Relaxed structures from a DFT study of the aqueous cleavage of the Si-O bond of Si(OH)F2-OSiH3 (a cluster model of SiO2) by water (helped by ethylenediamine); 3 further explicit waters

They can include metastable forms and fragments. Learned potentials proposed many of the starting structures.

The reactants' complex (2 C, 2 F, 20 H, 2 N, 6 O and 2 Si atoms, singlet), relaxed in B3LYP-D4 in a continuum of water:
34
pbc="F F F"
O 1.684 -0.699 0.095
Si 2.518 0.266 1.001
F 4.089 -0.11 1.047
F 2.109 0.171 2.564
O 2.455 1.842 0.638
Si 1.927 3.028 -0.379
O 1.137 -0.012 -2.507
N -1.042 -0.993 0.072
C -1.767 -0.433 1.242
C -1.599 1.074 1.369
N -2.248 1.803 0.269
O -0.879 -3.842 -0.132
O -1.521 0.91 -2.201
O 1.805 -3.357 0.054
H -0.002 -0.822 0.136
H 0.498 2.823 -0.704
H 2.102 4.322 0.32
H 2.733 3.017 -1.622
H 0.213 0.306 -2.44
H 1.376 -0.262 -1.583
H -1.355 -0.573 -0.818
H -1.159 -2.026 0.007
H -1.369 -0.927 2.139
H -2.829 -0.702 1.144
H -0.528 1.328 1.368
H -1.997 1.367 2.356
H -2.024 2.798 0.335
H -3.265 1.735 0.359
H 0.108 -3.764 -0.063
H -1.147 -4.344 0.652
H -2.32 0.736 -2.719
H -1.832 1.312 -1.326
H 1.815 -2.357 0.059
H 2.313 -3.612 -0.73

The products' complex (2 C, 2 F, 20 H, 2 N, 6 O and 2 Si atoms, singlet), relaxed in B3LYP-D4 in a continuum of water:
34
pbc="F F F"
O 1.495 -0.877 1.104
Si 1.697 -2.173 0.235
F 3.048 -2.055 -0.663
F 2.026 -3.478 1.139
O -0.741 -0.745 -1.928
Si -0.932 -0.812 -3.535
O 0.488 -2.628 -0.733
N -0.91 0.26 1.571
C -0.826 1.735 1.397
C -0.981 2.194 -0.043
N 0.049 1.646 -0.967
O -2.77 -0.822 -0.25
O 2.578 1.399 0.293
O 1.919 -0.66 3.746
H 0.007 -0.221 1.323
H -2.332 -1.158 -3.929
H -0.043 -1.833 -4.167
H -0.615 0.497 -4.183
H -0.016 -1.878 -1.226
H 1.005 1.649 -0.539
H -1.679 -0.164 0.996
H -1.095 0.031 2.554
H -1.634 2.196 1.98
H 0.133 2.066 1.818
H -0.903 3.289 -0.051
H -1.966 1.918 -0.444
H 0.095 2.22 -1.816
H -0.196 0.657 -1.294
H -2.044 -0.835 -0.945
H -2.995 -1.752 -0.099
H 2.245 0.53 0.662
H 2.68 1.982 1.06
H 1.444 -1.394 4.162
H 1.771 -0.785 2.77

An intermediate (2 C, 2 F, 20 H, 2 N, 6 O and 2 Si atoms, singlet), relaxed in B3LYP-D4 in a continuum of water:
34
pbc="F F F"
O -2.37 0.84 0.452
Si -1.232 0.114 1.463
F -1.104 -1.156 0.282
F -1.418 1.417 2.589
O -1.747 -0.999 2.592
Si -2.196 -0.892 4.17
O 1.195 2.74 0.137
N 2.24 -1.228 0.28
C 2.689 -1.08 -1.11
C 1.677 -1.627 -2.103
N 0.381 -0.895 -2.058
O 0.39 0.453 1.345
O -2.294 1.433 -2.205
O 0.436 1.886 -2.388
H -2.332 1.138 -1.262
H -1.101 -0.36 5.02
H -3.402 -0.044 4.344
H -2.517 -2.268 4.622
H -2.733 1.655 0.83
H -0.244 -1.224 -2.803
H 0.878 1.955 0.653
H -0.549 1.854 -2.366
H 2.862 -0.01 -1.309
H 3.64 -1.605 -1.304
H 2.073 -1.533 -3.123
H 1.468 -2.689 -1.908
H -0.126 -1.032 -1.161
H 0.506 0.142 -2.194
H 0.987 -0.213 0.878
H 2.989 -0.935 0.911
H -2.489 0.638 -2.724
H 2.067 -2.214 0.491
H 0.699 2.251 -1.509
H 0.675 3.488 0.468

An intermediate (2 C, 2 F, 20 H, 2 N, 6 O and 2 Si atoms, singlet), relaxed in B3LYP-D4 in a continuum of water:
34
pbc="F F F"
O -0.359 0.507 -0.2
Si 0.594 1.768 0.173
F 1.601 0.847 1.246
F -0.263 2.881 -0.919
O 0.177 2.77 1.461
Si -0.815 4.072 1.564
O -2.936 0.414 -0.015
N 0.67 -1.349 -1.795
C 0.435 -2.642 -1.099
C 0.827 -2.584 0.368
N -0.087 -1.721 1.157
O 2.006 2.079 -0.727
O 3.276 -0.214 -1.518
O -2.924 -2.162 0.915
H 0.179 -0.538 -1.284
H -0.303 5.245 0.811
H -0.88 4.448 3.001
H -2.197 3.77 1.11
H -1.928 0.527 -0.093
H -3.218 1.078 0.632
H 1.682 -1.091 -1.809
H 0.34 -1.387 -2.764
H -0.628 -2.899 -1.211
H 1.031 -3.417 -1.598
H 1.848 -2.194 0.484
H 0.799 -3.601 0.782
H -1.061 -2.088 1.171
H -0.155 -0.727 0.719
H 1.829 2.656 -1.484
H 2.893 0.658 -1.244
H 0.235 -1.637 2.126
H 3.79 -0.024 -2.317
H -3.019 -1.218 0.623
H -3.437 -2.226 1.734
